Relaxed surfaces of AgIn2AsTe2 (I-4m2)

Miller indices refer to the conventional cell with roughly a = 4.5 Å, c = 19.5 Å. A slab's termination, or an adsorbate's site, needn't be the most stable one. Unless it was free, the lattice is the bulk crystal's, which may come from another functional.

A (001) slab (4 Ag, 4 As, 8 In and 8 Te atoms), relaxed in r2SCAN+rVV10:
24
Lattice="6.2562 0 0 0 6.2562 0 0 0 33.7551" pbc="T T F"
Ag 0 0 8.644
Te 4.432 1.825 8.823
Te 1.825 4.432 8.823
In 3.128 0 10.561
In 0 3.128 10.561
As 1.534 1.534 12.047
As 4.722 4.722 12.047
In 3.128 3.128 13.462
In 0 0 13.564
Te 4.67 1.586 15.233
Te 1.586 4.67 15.233
Ag 3.128 0 16.878
Ag 0 3.128 16.878
Te 1.542 1.542 18.522
Te 4.714 4.714 18.522
In 3.128 3.128 20.192
In 0 0 20.293
As 4.662 1.594 21.708
As 1.594 4.662 21.708
In 3.128 0 23.194
In 0 3.128 23.194
Te 1.303 1.303 24.932
Te 4.953 4.953 24.932
Ag 3.128 3.128 25.111

A (001) slab (2 Ag, 2 As, 4 In and 4 Te atoms), relaxed in r2SCAN+rVV10 with the first 6 atoms held:
12
Lattice="4.4238 0 0 0 4.4238 0 0 0 32.1095" pbc="T T F"
As 0 2.212 12.039
In 0 0 13.51
Te 2.212 0 15.232
Ag 2.212 2.212 16.878
Te 0 2.212 18.523
In 0 0 20.246
Ag 0 0 7.381
Te 2.212 0 8.774
In 2.212 2.212 10.604
As 2.212 0 21.687
In 2.212 2.212 23.203
Te 0 2.212 24.892
